Relaxed structures from a DFT study of interstitial N at the (111) twin boundary in MnP-type NiSi

They can include metastable forms and reference structures, such as a clean host or a free molecule. Learned potentials proposed many of the starting structures, and made any amorphous part.

A bicrystal and its third vector (NNi120Si120), relaxed in r2SCAN:
241
Lattice="10.3848 6.2326 0 -7.9396 6.2326 0 0 0 25.4361" pbc="T T T"
Ni 0.101 1.311 0
Ni -0.795 5.012 0
Ni 5.314 5.011 0
Ni -1.736 7.542 0
Ni 4.377 7.545 0
Ni 3.486 11.243 0
Si -4.028 7.243 1.134
Si 2.082 7.245 1.133
Si 8.189 7.243 1.132
Ni 2.18 2.552 1.298
Si -0.035 3.244 1.299
Si -2.482 4.26 1.332
Si 3.627 4.262 1.333
Ni 0.349 8.785 1.297
Ni 6.456 8.783 1.297
Si -1.867 9.475 1.3
Si 4.242 9.477 1.302
Si 1.797 10.494 1.332
Ni -4.703 5.041 1.545
Ni 1.407 5.041 1.536
Ni 7.515 5.04 1.537
Si -6.441 6.58 1.65
Si -0.332 6.581 1.65
Si 5.777 6.58 1.65
Ni -2.553 6.244 2.482
Ni 3.556 6.247 2.483
Ni 9.663 6.246 2.482
Ni -1.696 2.525 2.757
Ni -3.529 8.759 2.759
Ni 2.581 8.76 2.76
Si 2.14 2.173 3.501
Si 0.306 8.407 3.498
Si 6.414 8.409 3.5
Ni 0.429 3.694 3.668
Ni -1.405 9.928 3.665
Ni 4.701 9.927 3.675
Si -4.29 5.48 3.805
Si 1.817 5.481 3.798
Si 7.924 5.481 3.799
Si -1.824 4.498 3.888
Si 4.284 4.499 3.886
Si 2.451 10.732 3.885
Ni -6.521 6.241 4
Ni -0.413 6.242 4.002
Ni 5.694 6.243 4
Si -0.303 1.534 4.244
Si -2.135 7.766 4.243
Si 3.971 7.767 4.252
Ni -4.39 7.48 4.993
Ni 1.715 7.479 4.987
Ni 7.824 7.479 4.985
Ni -3.543 3.738 5.241
Ni 2.568 3.74 5.24
Ni 0.733 9.974 5.238
Si 0.311 3.436 5.955
Si -1.528 9.667 5.951
Si 4.584 9.67 5.961
Ni -1.398 4.964 6.174
Ni 4.703 4.966 6.172
Ni 2.879 11.2 6.168
Si -6.112 6.733 6.318
Si -0.006 6.73 6.314
Si 6.1 6.733 6.311
Si -3.656 5.729 6.39
Si 2.45 5.732 6.391
Si 8.561 5.733 6.391
Ni -0.429 1.263 6.529
Ni -2.258 7.495 6.529
Ni 3.843 7.496 6.54
Si -2.136 2.793 6.747
Si 2.138 9.029 6.746
Si 3.972 2.793 6.757
Ni 1.717 2.491 7.465
Ni -0.122 8.725 7.463
Ni 5.99 8.728 7.471
Ni -5.379 4.993 7.728
Ni 0.733 4.982 7.723
Ni 6.839 4.981 7.712
Si -1.517 4.685 8.463
Si 4.581 4.696 8.46
Si 2.745 10.927 8.451
Ni -3.24 6.213 8.694
Ni 2.858 6.218 8.712
Ni 8.965 6.225 8.708
Si -0.003 1.741 8.797
Si -1.837 7.961 8.815
Si 4.267 7.966 8.821
Si -5.462 6.991 8.933
Si 0.626 6.983 8.896
Si 6.729 6.979 8.887
Ni -2.257 2.533 9.036
Ni 3.856 2.534 9.046
Ni 2.021 8.768 9.031
Si 2.14 4.05 9.217
Si -3.965 4.059 9.212
Si 0.316 10.288 9.203
Ni 5.994 3.708 9.93
Ni 4.138 9.938 9.943
Ni -0.145 3.692 9.989
Ni -7.217 6.225 10.205
Ni -1.118 6.219 10.215
Ni 4.989 6.217 10.222
Si 8.87 5.874 11.044
Si -3.35 5.906 11.055
Si 2.778 5.886 11.054
Ni 1.045 7.427 11.148
Ni 7.114 7.415 11.132
Ni -5.085 7.437 11.23
Si 0.492 1.907 11.383
Si -1.847 2.996 11.416
Si 4.365 3.011 11.389
Ni -4.046 3.696 11.417
Ni 2.092 3.699 11.413
Si -1.175 8.197 11.375
Si 4.911 8.203 11.381
Si 2.477 9.231 11.412
Ni 0.262 9.913 11.413
Si -5.781 5.211 11.581
Si 6.458 5.218 11.582
Si 0.347 5.253 11.585
Ni -1.202 1.196 12.718
N 1.689 2.222 12.717
Ni -1.969 4.929 12.717
Ni 4.167 4.918 12.717
Ni -2.867 7.464 12.718
Ni 3.224 7.46 12.718
Ni 2.33 11.166 12.717
Si -5.78 5.21 13.855
Si 6.458 5.217 13.854
Si 0.347 5.252 13.852
Si -1.846 2.997 14.02
Si 4.365 3.011 14.047
Ni -4.045 3.695 14.018
Ni 2.093 3.699 14.022
Si 2.477 9.231 14.024
Ni 0.262 9.912 14.023
Si 0.493 1.907 14.053
Si -1.175 8.195 14.06
Si 4.912 8.202 14.054
Ni -5.085 7.436 14.204
Ni 1.046 7.426 14.288
Ni 7.115 7.414 14.304
Si -3.35 5.905 14.38
Si 2.779 5.886 14.381
Si 8.871 5.873 14.391
Ni -7.216 6.224 15.23
Ni -1.118 6.219 15.222
Ni 4.99 6.217 15.215
Ni -0.143 3.692 15.448
Ni 5.995 3.707 15.505
Ni 4.139 9.938 15.492
Si 2.14 4.049 16.218
Si -3.965 4.059 16.223
Si 0.317 10.288 16.233
Ni -2.257 2.533 16.399
Ni 3.856 2.533 16.388
Ni 2.021 8.768 16.403
Si -5.462 6.991 16.502
Si 0.626 6.983 16.54
Si 6.729 6.979 16.548
Si -0.003 1.74 16.639
Si -1.837 7.96 16.622
Si 4.267 7.966 16.615
Ni -3.24 6.212 16.742
Ni 2.858 6.218 16.724
Ni 8.965 6.225 16.728
Si -1.516 4.684 16.973
Si 4.581 4.695 16.975
Si 2.745 10.927 16.984
Ni -5.377 4.993 17.708
Ni 0.734 4.982 17.713
Ni 6.84 4.981 17.723
Ni 1.718 2.489 17.971
Ni -0.122 8.724 17.973
Ni 5.99 8.728 17.965
Si -2.135 2.793 18.688
Si 3.973 2.792 18.679
Si 2.139 9.029 18.689
Ni -0.428 1.262 18.907
Ni -2.258 7.494 18.908
Ni 3.844 7.495 18.896
Si -3.656 5.729 19.046
Si 2.451 5.732 19.044
Si 8.562 5.732 19.045
Si -6.112 6.732 19.118
Si -0.005 6.729 19.122
Si 6.1 6.732 19.125
Ni -1.397 4.964 19.261
Ni 4.703 4.965 19.263
Ni 2.879 11.2 19.267
Si 0.311 3.435 19.481
Si -1.528 9.667 19.486
Si 4.584 9.67 19.476
Ni -3.543 3.738 20.195
Ni 2.568 3.74 20.195
Ni 0.733 9.974 20.198
Ni -4.391 7.479 20.443
Ni 1.715 7.478 20.449
Ni 7.824 7.479 20.451
Si -0.303 1.534 21.192
Si -2.135 7.767 21.194
Si 3.971 7.767 21.185
Ni -6.519 6.24 21.435
Ni -0.412 6.241 21.434
Ni 5.694 6.242 21.435
Si -1.823 4.498 21.548
Si 4.285 4.5 21.549
Si -4.29 5.479 21.631
Si 1.818 5.48 21.638
Si 7.924 5.48 21.637
Si 2.452 10.732 21.55
Ni 0.43 3.694 21.769
Ni -1.404 9.927 21.772
Ni 4.702 9.927 21.763
Si 2.139 2.173 21.935
Si 0.306 8.407 21.938
Si 6.414 8.409 21.936
Ni -1.696 2.526 22.679
Ni -3.53 8.759 22.676
Ni 2.581 8.76 22.676
Ni -2.553 6.244 22.954
Ni 3.556 6.247 22.953
Ni 9.662 6.246 22.953
Si -6.441 6.58 23.785
Si -0.332 6.581 23.785
Si 5.777 6.58 23.785
Ni -4.703 5.041 23.891
Ni 1.407 5.041 23.9
Ni 7.515 5.04 23.899
Ni 2.18 2.552 24.138
Si -0.035 3.244 24.137
Si -2.482 4.26 24.104
Si 3.627 4.262 24.103
Ni 0.349 8.785 24.14
Ni 6.456 8.783 24.139
Si -1.867 9.475 24.136
Si 4.242 9.477 24.134
Si 1.797 10.494 24.104
Si -4.028 7.243 24.303
Si 2.082 7.245 24.304
Si 8.189 7.243 24.304

A bicrystal and its third vector (NNi40Si40), relaxed in r2SCAN:
81
Lattice="6.1081 0 0 -1.8314 6.2326 0 0.0001 0 25.4751" pbc="T T T"
Ni 0.112 1.302 0
Ni -0.781 5.001 0.001
Si 3.926 1.004 1.134
Ni 2.194 2.542 1.296
Si -0.021 3.234 1.304
Si 3.64 4.252 1.332
Ni 1.419 5.033 1.545
Si 1.513 0.339 1.651
Ni 5.402 0.006 2.48
Ni 4.423 2.52 2.761
Si 2.149 2.171 3.5
Ni 0.439 3.691 3.674
Si 1.83 5.477 3.804
Si 4.295 4.492 3.888
Ni 1.429 0.003 4.002
Si -0.293 1.528 4.244
Ni 3.557 1.244 4.991
Ni 2.577 3.735 5.242
Si 0.318 3.435 5.96
Ni -1.393 4.961 6.176
Si 1.835 0.498 6.319
Si 2.455 5.726 6.391
Ni 5.689 1.253 6.528
Si 3.98 2.787 6.758
Ni 1.722 2.495 7.471
Ni 0.737 4.991 7.737
Si 4.586 4.688 8.46
Ni 2.868 6.217 8.704
Si -0.007 1.744 8.793
Si 2.468 0.756 8.922
Ni 3.853 2.537 9.053
Si 2.149 4.059 9.225
Ni -0.128 3.704 9.965
Ni 0.699 0 10.205
Si 2.736 5.912 11.049
Ni 2.813 1.22 11.193
Si 0.49 1.915 11.392
Si 4.314 3.053 11.411
Ni 2.066 3.719 11.423
Si 0.303 5.249 11.598
Ni 4.891 1.231 12.738
N 1.662 2.23 12.74
Ni 4.116 4.967 12.739
Si 0.304 5.247 13.88
Si 0.489 1.913 14.087
Si 4.315 3.052 14.067
Ni 2.069 3.717 14.055
Ni 2.814 1.218 14.285
Si 2.736 5.911 14.428
Ni -1.131 6.23 15.273
Ni -0.127 3.702 15.513
Si 2.15 4.057 16.252
Ni 3.854 2.535 16.424
Si 2.469 0.755 16.555
Si -0.006 1.742 16.685
Ni 2.869 6.215 16.774
Si 4.587 4.686 17.017
Ni 0.737 4.989 17.741
Ni 1.722 2.494 18.007
Si 3.98 2.785 18.719
Ni 5.689 1.252 18.95
Si 2.455 5.724 19.086
Si 1.835 0.496 19.158
Ni -1.392 4.959 19.301
Si 0.318 3.434 19.518
Ni 2.577 3.734 20.236
Ni 3.556 1.242 20.485
Si -0.294 1.527 21.233
Ni 1.428 0.002 21.474
Si 4.295 4.491 21.59
Si 1.83 5.476 21.674
Ni 0.438 3.689 21.804
Si 2.149 2.169 21.976
Ni 4.423 2.519 22.717
Ni 5.401 0.005 22.997
Si 1.513 0.338 23.826
Ni 1.419 5.032 23.932
Si 3.64 4.251 24.145
Ni 2.192 2.542 24.179
Si -0.022 3.234 24.175
Si 3.925 1.003 24.343
